Relaxed structures: In0.125Al0.625Ga0.25N/GaN on GaN(0001)

Each layer is strained to the substrate's lattice, and an alloy is one quasirandom cell.

A superlattice of the two layers (Al16Ga30In2N48), relaxed in r2SCAN:
96
Lattice="6.364 0 0 -3.182 5.5114 0 0 0 30.9103" pbc="T T T"
N 0.002 1.838 0.707
N 3.187 1.837 0.706
N -1.587 4.601 0.697
N 1.594 4.603 0.709
Al 1.594 0.922 1.276
Al 4.778 0.927 1.292
Al 0 3.679 1.26
Al 3.189 3.68 1.253
N -0.001 3.645 3.143
N 3.194 3.646 3.131
N 1.594 0.956 3.174
N 4.78 0.965 3.206
Al 0.022 1.858 3.778
Al 3.171 1.861 3.763
Ga -1.59 4.591 3.795
Ga 1.601 4.574 3.776
N 3.095 1.956 5.643
N 0.097 1.948 5.672
N 1.602 4.455 5.719
N -1.594 4.553 5.767
Ga 1.612 0.932 6.329
In 4.764 0.929 6.365
Al 0.015 3.697 6.351
Al 3.174 3.678 6.373
N 1.694 0.832 8.282
N 3.181 3.719 8.325
N 0.009 3.826 8.26
N 4.687 0.834 8.475
Al -1.575 4.596 8.946
Ga 3.168 1.848 9.013
In 0.037 1.867 9.022
Al 1.582 4.58 8.997
N -1.591 4.587 10.894
N 1.581 4.569 10.924
N 3.165 1.832 10.983
N 0 1.828 11.14
Al 3.179 3.67 11.524
Al 1.597 0.898 11.581
Al 4.753 0.897 11.558
Al -0.008 3.681 11.567
N -0.01 3.645 13.45
N 3.179 3.632 13.422
N 1.596 0.939 13.471
N 4.756 0.941 13.458
Al -0.008 1.828 14.034
Al 3.177 1.83 14.059
Ga -1.601 4.584 14.083
Ga 1.588 4.585 14.072
N -0.006 1.829 15.947
N 3.177 1.833 15.96
N -1.599 4.584 16.029
N 1.588 4.584 16.022
Ga 1.583 0.922 16.627
Ga 4.769 0.92 16.626
Ga -0.004 3.655 16.638
Ga 3.177 3.657 16.649
N 1.585 0.916 18.592
N 4.768 0.915 18.592
N -0.005 3.663 18.599
N 3.177 3.664 18.606
Ga -0.005 1.829 19.242
Ga 3.177 1.828 19.242
Ga -1.595 4.587 19.233
Ga 1.585 4.587 19.235
N -0.003 1.83 21.202
N 3.179 1.83 21.202
N -1.594 4.587 21.197
N 1.587 4.587 21.198
Ga 1.588 0.911 21.84
Ga 4.77 0.911 21.84
Ga -0.003 3.669 21.838
Ga 3.179 3.669 21.837
N 1.589 0.914 23.802
N 4.771 0.914 23.802
N -0.002 3.671 23.801
N 3.18 3.671 23.8
Ga -0.002 1.834 24.441
Ga 3.18 1.834 24.441
Ga -1.593 4.589 24.443
Ga 1.589 4.589 24.442
N 0 1.836 26.402
N 3.182 1.836 26.403
N -1.591 4.591 26.405
N 1.591 4.591 26.404
Ga 1.591 0.918 27.041
Ga 4.773 0.918 27.041
Ga 0.001 3.672 27.043
Ga 3.182 3.673 27.045
N 1.593 0.922 29.002
N 4.775 0.921 29.002
N 0.003 3.675 29.006
N 3.183 3.676 29.007
Ga 0.001 1.837 29.649
Ga 3.185 1.836 29.649
Ga -1.588 4.598 29.643
Ga 1.592 4.599 29.65
